Relaxed surfaces of CsBI4 (F-43m)

Miller indices refer to the conventional cell with roughly a = 10.6 Å. A slab's termination, or an adsorbate's site, needn't be the most stable one. Unless it was free, the lattice is the bulk crystal's, which may come from another functional.

A (111) slab (6 B, 6 Cs and 24 I atoms), relaxed in r2SCAN+rVV10 with the first 16 atoms held:
36
Lattice="7.6061 0 0 0 13.1742 0 0 0 35.0111" pbc="T T F"
Cs 0 4.391 14.4
Cs 3.803 10.978 14.4
I 0 0 15.265
I 3.803 6.587 15.265
B 0 0 17.506
B 3.803 6.587 17.506
I 0 2.112 18.252
I 1.974 5.531 18.252
I 5.633 5.531 18.252
I 3.803 8.7 18.252
I 1.829 12.118 18.252
I 5.777 12.118 18.252
Cs 3.803 2.196 20.611
Cs 0 8.783 20.611
I 0 4.391 21.475
I 3.803 10.978 21.475
I 3.803 1.517 8.902
I 0 8.634 9.158
Cs 0 12.372 9.427
I 3.803 11.386 10.49
B 3.803 0.452 10.861
B 0 8.086 11.345
I 1.833 6.889 11.802
I 5.773 6.889 11.802
I 1.997 0.999 12.101
I 5.609 0.999 12.101
I 0 9.984 12.628
B 0 4.79 23.7
B 3.803 11.309 23.699
I 3.803 0.385 24.083
I 0 6.989 24.059
I 1.851 3.876 24.598
I 5.755 3.876 24.598
I 1.97 10.411 24.601
I 5.637 10.411 24.601
Cs 0 0.551 24.921

A (100) slab (3 B, 3 Cs and 12 I atoms), relaxed in r2SCAN+rVV10 with the first 6 atoms held:
18
Lattice="7.6061 0 0 0 7.6061 0 0 0 29.7239" pbc="T T F"
I 3.803 1.974 13.568
I 3.803 5.633 13.568
Cs 0 0 14.862
B 3.803 3.803 14.862
I 1.974 3.803 16.156
I 5.633 3.803 16.156
I 0 1.855 8.144
I 0 5.751 8.144
B 0 0 9.388
Cs 3.803 3.803 9.914
I 1.826 0 10.723
I 5.78 0 10.723
I 0 1.826 19.001
I 0 5.78 19.001
Cs 3.803 3.803 19.809
B 0 0 20.336
I 1.855 0 21.58
I 5.751 0 21.58

A (100) slab (4 B, 4 Cs and 16 I atoms), relaxed in r2SCAN+rVV10 with the first 8 atoms held:
24
Lattice="7.6061 0 0 0 7.6061 0 0 0 35.1022" pbc="T T F"
Cs 0 0 14.862
B 3.803 3.803 14.862
I 1.974 3.803 16.156
I 5.633 3.803 16.156
I 0 1.829 18.947
I 0 5.777 18.947
B 0 0 20.24
Cs 3.803 3.803 20.24
I 0 1.856 8.149
I 0 5.75 8.149
B 0 0 9.393
Cs 3.803 3.803 9.911
I 1.826 0 10.727
I 5.78 0 10.727
I 3.803 1.97 13.572
I 3.803 5.636 13.572
I 1.833 0 21.53
I 5.773 0 21.53
I 3.803 1.977 24.376
I 3.803 5.629 24.376
Cs 0 0 25.192
B 3.803 3.803 25.709
I 1.947 3.803 26.953
I 5.659 3.803 26.953
